Triclinic Cd2GeSe4 from first principles

Cd2GeSe4 was built from Cd2GeSe4 (I-42m; itself a constructed crystal) by rearranging the Ge and Cd atoms into a pattern of space group P1.

Method
We optimised the atoms and lattice with plane-wave r2SCAN in VASP. We then ran the hybrid HSE06 (VASP) on the result. For comparison we relaxed it with PBEsol (VASP).

Computing times, on virtual CPUs of a shared AMD EPYC server
Method | k-points | One run
r2SCAN (VASP) | 5×5×4 | not given
r2SCAN (GPAW) | 5×5×4 | 18 min on 8 CPUs
PBEsol (VASP) | 5×5×4 | not given
TASK (VASP) | 5×5×4 | not given
HSE06 (VASP) | 3×3×2 | not given
One run is the wall time to compute the 14-atom cell from scratch, at fixed geometry with those k-points, plus any analysis of its bands, orbitals and charges, which differs between methods.

Structure
The crystal is triclinic, P1 (No. 1), with a = 6.935 Å, b = 6.941 Å, c = 8.487 Å, α = 90.4°, β = 90.2°, γ = 105.0°. Its sites are Ge (0.008, 0.022, 0.992), (0.022, 0.523, 0.754); Cd (0.491, 0.483, 0.503), (0.474, 0.981, 0.255), (0.466, 0.995, 0.744), (0.045, 0.496, 0.260); Se (0.871, 0.656, 0.977), (0.317, 0.105, 0.497), (0.370, 0.599, 0.783), (0.879, 0.104, 0.231), (0.352, 0.150, 0.001), (0.894, 0.631, 0.524), (0.887, 0.155, 0.757), (0.424, 0.602, 0.221).

Stability
At 0 K, the machine-learned potential MACE-MPA-0 finds no imaginary vibration at the zone centre. In r2SCAN another ordering, of space group Fmm2, lies 72 meV/atom lower.

Properties
Property | Method and value
Band gap (eV) | r2SCAN gives 0.65, HSE06 gives 1.17, PBEsol gives 0.19
Formation energy (eV/atom) | r2SCAN gives −0.489, PBEsol gives −0.353
Volume per atom (Å³) | r2SCAN gives 28.18, PBEsol gives 27.00
Harmonic-mean electron mass (m_e) | r2SCAN gives 0.178

In r2SCAN the gap is nearly direct in this ordered cell; the valence edge is mainly Se p; the conduction edge is mainly Se p and Ge s.